Relaxed structures: P21/c Sr2B2O5(001) on Fm-3m CdF2(110)

1 cell of Sr2B2O5(001) on 2 of CdF2(110), with [010] along [001]; the film is strained by +0.8% and −1.5% in the plane and +0.7% along its normal. The learned potential PET-MAD placed the film on the substrate, for up to three pairs of terminations. DFT then relaxed up to 6 Å on each side of the interface, with the rest of the substrate held and the rest of the film rigid, and the same atoms of each slab alone.

The interface (16 B, 20 Cd, 40 F, 40 O and 16 Sr atoms), relaxed in r2SCAN+rVV10:
132
Lattice="0 5.3784 0 -7.6063 0 0 0 0 56" pbc="T T F"
F -7.603 1.417 7.581
F -3.8 1.417 7.581
F -3.805 3.964 7.575
F -0.002 3.964 7.575
Cd -5.704 2.69 7.772
Cd -1.9 2.69 7.772
Cd -3.804 5.378 9.422
Cd -0.001 5.378 9.422
F -5.705 1.318 9.554
F -1.901 1.318 9.554
F -5.707 4.059 9.558
F -1.903 4.059 9.558
F -3.804 1.342 11.403
F -0.001 1.342 11.403
Cd -5.706 2.689 11.438
Cd -1.903 2.689 11.438
F -3.805 4.034 11.402
F -0.002 4.034 11.402
Cd -3.803 0 13.304
Cd 0 0 13.304
F -5.705 1.345 13.304
F -1.902 1.345 13.304
F -5.705 4.034 13.304
F -1.902 4.034 13.304
F -3.803 1.345 15.205
F 0 1.345 15.205
Cd -5.705 2.689 15.205
Cd -1.902 2.689 15.205
F -3.803 4.034 15.205
F 0 4.034 15.205
Cd -3.803 0 17.107
Cd 0 0 17.107
F -5.705 1.345 17.107
F -1.902 1.345 17.107
F -5.705 4.034 17.107
F -1.902 4.034 17.107
F -3.803 1.345 19.008
F 0 1.345 19.008
Cd -5.705 2.689 19.008
Cd -1.902 2.689 19.008
F -3.803 4.034 19.008
F 0 4.034 19.008
F -5.736 1.345 20.914
F -1.869 1.349 20.916
F -5.696 4.036 20.892
F -1.915 4.036 20.894
Cd -3.802 5.376 20.878
Cd -0.003 5.372 20.909
F -3.797 1.332 22.735
Cd -5.724 2.689 22.794
Cd -1.886 2.69 22.811
F -3.811 3.991 22.772
F -0.007 4.037 22.759
F -0.001 1.34 22.901
F -5.792 4.104 24.633
Cd -3.79 5.352 24.568
F -1.845 4.027 24.666
Cd -0.024 0.064 24.775
F -5.557 1.429 24.76
F -2.033 1.383 24.782
O -3.78 4.611 26.622
Sr -5.805 2.877 26.728
O -0.026 1.25 26.815
Sr -2.058 2.744 26.866
O -0.168 4.278 26.972
B -0.401 0.123 27.485
B -4.255 0.011 27.637
O -4.109 1.35 27.759
O -4.972 4.587 28.573
O -1.118 0.35 28.679
O -2.003 3.563 29.374
B -1.894 4.901 29.569
B -5.725 4.786 29.754
Sr -4.04 2.228 30.148
O -5.894 0.612 30.34
O -6.16 3.627 30.317
Sr -0.337 2.004 30.505
O -2.434 0.252 30.586
O -4.009 2.976 32.524
Sr -6.143 4.696 32.615
O -0.339 0.949 32.831
O -0.559 3.301 32.793
Sr -2.407 4.919 32.964
B -0.751 2.112 33.401
B -4.554 2.235 33.529
O -4.479 0.889 33.676
O -5.299 3.046 34.453
O -1.487 1.927 34.601
O -2.303 4.085 35.381
B -2.23 2.738 35.529
B -6.035 2.859 35.654
Sr -4.378 0.05 36.092
O -6.445 4.021 36.227
O -6.23 1.669 36.259
Sr -0.642 0.278 36.442
O -2.774 1.994 36.533
O -4.397 4.683 38.461
Sr -6.469 2.972 38.556
O -0.953 4.376 38.692
O -0.617 1.339 38.805
Sr -2.746 2.738 38.9
B -1.079 0.175 39.34
B -4.907 0.05 39.477
O -4.768 1.39 39.638
O -5.69 4.635 40.388
O -1.799 0.339 40.551
O -2.714 3.58 41.301
B -2.58 4.921 41.463
B -6.406 4.795 41.602
Sr -4.737 2.23 42.044
O -6.865 3.631 42.136
O -6.531 0.595 42.251
Sr -1.011 1.997 42.382
O -3.09 0.284 42.481
O -4.717 3.01 44.388
Sr -6.806 4.694 44.488
O -0.987 0.94 44.714
O -1.246 3.298 44.665
Sr -3.088 4.908 44.84
B -1.43 2.103 45.265
B -5.221 2.283 45.428
O -5.125 0.93 45.558
O -2.204 1.916 46.431
O -5.914 3.106 46.374
O -3.043 4.034 47.309
B -2.933 2.679 47.438
B -6.747 2.893 47.551
Sr -5.116 0.105 47.885
O -6.987 1.647 47.982
Sr -1.328 0.287 48.148
O -7.159 4.058 48.095
O -3.377 1.869 48.417

The strained slab of P21/c Sr2B2O5(001) alone (16 B, 40 O and 16 Sr atoms), relaxed in r2SCAN+rVV10:
72
Lattice="0 5.3784 0 -7.6063 0 0 0 0 35.84" pbc="T T F"
O -3.78 4.588 7
O -7.604 1.397 7.334
Sr -5.831 3.001 7.285
O -0.171 4.362 7.433
Sr -2.039 2.821 7.534
B -0.41 0.228 7.875
B -4.223 0.021 7.981
O -4.115 1.377 8.112
O -1.242 0.436 9.05
O -4.939 4.633 8.995
O -2.015 3.633 9.862
B -1.933 4.989 9.994
B -5.719 4.819 10.156
Sr -4.061 2.24 10.58
O -6.164 3.652 10.703
O -5.909 0.636 10.756
Sr -0.342 2.031 10.929
O -2.446 0.334 11.029
O -4.013 3.002 12.941
Sr -6.147 4.721 13.033
O -0.343 0.975 13.248
O -0.563 3.327 13.21
Sr -2.411 4.944 13.381
B -0.755 2.137 13.818
B -4.558 2.26 13.946
O -4.484 0.914 14.093
O -5.304 3.071 14.87
O -1.492 1.952 15.018
O -2.308 4.11 15.798
B -2.234 2.764 15.946
B -6.04 2.885 16.072
Sr -4.383 0.076 16.509
O -6.449 4.046 16.645
O -6.234 1.694 16.676
Sr -0.646 0.303 16.86
O -2.778 2.02 16.95
O -4.402 4.708 18.878
Sr -6.473 2.998 18.973
O -0.958 4.401 19.109
O -0.621 1.364 19.222
Sr -2.75 2.764 19.317
B -1.083 0.201 19.757
B -4.911 0.075 19.894
O -4.772 1.415 20.055
O -5.694 4.66 20.805
O -1.803 0.364 20.968
O -2.718 3.606 21.718
B -2.584 4.946 21.88
B -6.41 4.821 22.019
Sr -4.741 2.255 22.461
O -6.87 3.656 22.553
O -6.535 0.62 22.668
Sr -1.015 2.022 22.799
O -3.094 0.31 22.898
O -4.721 3.035 24.805
Sr -6.811 4.72 24.905
O -0.991 0.966 25.131
O -1.25 3.324 25.082
Sr -3.092 4.933 25.257
B -1.434 2.128 25.682
B -5.225 2.308 25.845
O -5.129 0.955 25.975
O -2.208 1.942 26.848
O -5.918 3.131 26.791
O -3.047 4.06 27.726
B -2.937 2.705 27.855
B -6.751 2.918 27.969
Sr -5.12 0.13 28.302
O -6.991 1.673 28.399
O -7.164 4.084 28.512
Sr -1.333 0.313 28.565
O -3.381 1.894 28.834
